Relaxed structures: Fd-3m Si(110) on F-43m BP(110)

2 cells of Si(110) on 3 of BP(110), with [001] along [1-1-2]; the film is strained by +2.1% and +2.1% in the plane and −0.9% along its normal. The learned potential PET-MAD placed the film on the substrate, for up to three pairs of terminations. DFT then relaxed up to 6 Å on each side of the interface, with the rest of the substrate held and the rest of the film rigid, and the same atoms of each slab alone.

The interface (B42H4P42Si48), relaxed in r2SCAN+rVV10:
136
Lattice="3.201 4.527 0 -6.4021 4.527 0 0 0 60.48" pbc="T T F"
P 0 1.087 7.894
P -3.201 5.614 7.894
P 0 5.614 7.894
B -1.599 2.029 8.364
B -4.801 6.556 8.364
B -1.599 6.556 8.364
B 0 0.004 9.612
P -4.801 3.427 9.635
P -1.6 3.427 9.635
P 1.601 3.427 9.635
B -3.201 4.531 9.612
B 0 4.531 9.612
P 0.001 1.128 11.232
B -1.599 2.262 11.245
P -3.2 5.655 11.232
P 0.001 5.655 11.232
B -4.801 6.789 11.245
B -1.6 6.789 11.245
B 0 0 12.839
P -4.802 3.395 12.839
P -1.601 3.395 12.839
P 1.601 3.395 12.839
B -3.201 4.527 12.839
B 0 4.527 12.839
P 0 1.132 14.439
B -1.6 2.264 14.439
B 1.6 2.263 14.439
P -3.201 5.659 14.439
P 0 5.659 14.439
B -1.601 6.79 14.439
B 0 0 16.04
P -4.802 3.395 16.04
P -1.601 3.395 16.04
P 1.601 3.395 16.04
B -3.201 4.527 16.04
B 0 4.527 16.04
P 0 1.132 17.64
B -1.6 2.264 17.64
B 1.6 2.263 17.64
P -3.201 5.659 17.64
P 0 5.659 17.64
B -1.601 6.79 17.64
B 0 0 19.241
P -4.802 3.395 19.241
P -1.601 3.395 19.241
P 1.601 3.395 19.241
B -3.201 4.527 19.241
B 0 4.527 19.241
P 0 1.132 20.841
B -1.6 2.264 20.841
B 1.6 2.263 20.841
P -3.201 5.659 20.841
P 0 5.659 20.841
B -1.601 6.79 20.841
B 0 0 22.442
P -4.802 3.395 22.442
P -1.601 3.395 22.442
P 1.601 3.395 22.442
B -3.201 4.527 22.442
B 0 4.527 22.442
P -0.006 1.124 24.05
B -1.596 2.269 24.047
P -3.201 5.657 24.037
P 0.001 5.668 24.041
B -4.807 6.781 24.04
B -1.604 6.793 24.037
P 1.581 3.383 25.636
B -3.206 4.525 25.636
B 0.018 4.536 25.635
P -1.605 7.922 25.635
P -1.585 3.409 25.65
B 3.18 4.515 25.656
B 1.546 2.247 27.228
P -3.234 5.683 27.212
P 0.042 5.678 27.23
B -1.585 6.756 27.2
P -0.017 1.081 27.292
B -1.592 2.31 27.282
P -1.61 3.617 28.83
P -1.516 7.817 28.821
P 1.585 3.304 28.881
B -3.312 4.649 28.851
B 0.002 4.659 28.902
B -3.216 8.869 28.852
Si -4.224 5.926 30.291
Si -0.425 6.247 30.295
Si -0.053 0.713 30.627
Si -1.465 2.548 30.763
Si -0.386 3.869 32.44
Si 2.1 3.994 32.398
Si -1.208 6.072 32.475
Si -3.513 6.307 32.465
Si -0.364 0.548 34.339
Si -3.525 2.808 34.275
Si -4.384 5.051 34.274
Si -1.143 2.764 34.353
Si -0.346 3.933 36.208
Si 2.043 3.917 36.209
Si -3.547 6.197 36.208
Si -1.158 6.181 36.209
Si -0.346 0.538 38.111
Si -3.547 2.802 38.111
Si -1.158 2.786 38.111
Si -4.359 5.049 38.111
Si -0.346 3.933 40.014
Si 2.043 3.917 40.014
Si -3.547 6.197 40.014
Si -1.158 6.181 40.014
Si -0.346 0.538 41.916
Si -3.547 2.802 41.916
Si -1.158 2.786 41.916
Si -4.359 5.049 41.916
Si -0.346 3.933 43.819
Si 2.043 3.917 43.819
Si -3.547 6.197 43.819
Si -1.158 6.181 43.819
Si -0.346 0.538 45.721
Si -3.547 2.802 45.721
Si -1.158 2.786 45.721
Si -4.359 5.049 45.721
Si -0.349 3.938 47.617
Si 2.04 3.917 47.618
Si -3.55 6.202 47.617
Si -1.161 6.181 47.618
Si -0.343 0.548 49.51
Si -3.545 2.811 49.51
Si -1.164 2.784 49.51
Si -4.365 5.047 49.51
Si 2.031 3.903 51.373
Si -0.332 3.955 51.373
Si -3.534 6.219 51.373
Si -1.171 6.167 51.373
H -0.809 3.286 52.623
H 2.506 4.574 52.622
H -4.01 5.55 52.623
H -0.695 6.838 52.622

The strained slab of Fd-3m Si(110) alone (H4Si48), relaxed in r2SCAN+rVV10:
52
Lattice="3.201 4.527 0 -6.4021 4.527 0 0 0 35.84" pbc="T T F"
Si -4.303 5.133 6.849
Si -1.12 2.843 6.877
Si -0.133 0.823 7.527
Si -3.354 3.1 7.528
Si -0.369 3.905 8.85
Si -3.569 6.171 8.849
Si 1.991 3.852 8.891
Si -1.207 6.113 8.891
Si -0.347 0.546 10.772
Si -3.544 2.808 10.771
Si -1.157 2.791 10.773
Si -4.36 5.052 10.77
Si -0.351 3.933 12.68
Si 2.038 3.916 12.681
Si -3.552 6.196 12.68
Si -1.163 6.18 12.681
Si -0.351 0.537 14.583
Si -3.552 2.801 14.583
Si -1.163 2.785 14.583
Si -4.364 5.048 14.583
Si -0.351 3.933 16.485
Si 2.038 3.916 16.486
Si -3.552 6.196 16.485
Si -1.163 6.18 16.486
Si -0.351 0.537 18.388
Si -3.552 2.801 18.388
Si -1.163 2.785 18.388
Si -4.364 5.048 18.388
Si -0.351 3.933 20.291
Si 2.038 3.916 20.291
Si -3.552 6.196 20.291
Si -1.163 6.18 20.291
Si -0.351 0.537 22.193
Si -3.552 2.801 22.193
Si -1.163 2.785 22.193
Si -4.364 5.048 22.193
Si -0.353 3.937 24.089
Si 2.035 3.917 24.09
Si -3.554 6.201 24.089
Si -1.166 6.18 24.09
Si -0.348 0.547 25.982
Si -3.549 2.811 25.982
Si -1.168 2.783 25.982
Si -4.369 5.046 25.982
Si 2.026 3.902 27.845
Si -0.337 3.954 27.845
Si -3.538 6.218 27.845
Si -1.175 6.166 27.845
H -0.814 3.285 29.095
H 2.501 4.574 29.094
H -4.015 5.549 29.095
H -0.7 6.837 29.094
